Relaxed point defects in TaNb4Ga3 (I4/mcm)

Each is one defect in a periodic cell, named by the atoms that it adds and removes. Nearby atoms may have rearranged, and its site needn't be the most stable one. Unless it was free, the lattice is the bulk crystal's, which may come from another functional.

One interstitial N atom (Ga18NNb24Ta6), relaxed in r2SCAN with the lattice free:
49
Lattice="0.0041 -10.2919 0.0314 10.2919 -0.0041 -0.0314 5.1203 5.1203 7.6465" pbc="T T T"
Nb 8.01 -9.479 0.113
Nb 5.966 -7.435 0.113
Ga 1.735 -3.414 0.092
Ga 10.312 -0.034 1.242
N 7.718 -7.728 1.273
Ga 5.119 -5.129 1.273
Ta 10.314 -5.131 1.252
Ta 5.117 -0.032 1.263
Nb 9.469 -8.021 2.433
Nb 7.425 -5.976 2.433
Ga 11.953 -6.872 2.54
Ga 8.574 -3.493 2.54
Nb 5.915 -2.857 2.542
Ga 3.404 -1.746 2.455
Nb 8.006 -0.839 2.53
Nb 2.292 0.766 2.542
Nb 4.314 -7.435 2.562
Nb 2.85 -4.4 2.61
Nb 11.041 -2.303 2.578
Ga 6.732 1.583 2.799
Ga 5.18 -5.187 3.826
Ta 10.283 -5.162 3.813
Ta 5.036 -0.114 3.826
Ga 10.254 0.027 3.794
Ga 8.586 -6.859 5.045
Nb 4.34 -2.894 5.026
Nb 12.548 -0.813 4.994
Nb 13.137 -5.959 5.054
Nb 7.418 -4.376 5.138
Ga 11.97 -3.476 5.148
Nb 9.487 -2.308 5.054
Ga 6.822 -1.712 5.096
Ga 3.437 1.673 5.096
Nb 11.065 2.265 5.107
Nb 8.004 0.77 5.167
Nb 5.919 2.854 5.167
Ta 10.272 -5.173 6.38
Ga 5.084 -5.144 6.399
Ga 10.297 -0.07 6.367
Ta 5.224 0.075 6.367
Ga 13.819 -1.626 7.363
Nb 12.545 0.796 7.631
Nb 9.51 2.26 7.583
Nb 14.636 2.814 7.62
Ga 11.978 3.449 7.621
Nb 7.41 4.361 7.583
Ga 8.603 -3.463 7.653
Nb 5.95 -2.896 7.663
Nb 7.967 -0.805 7.651
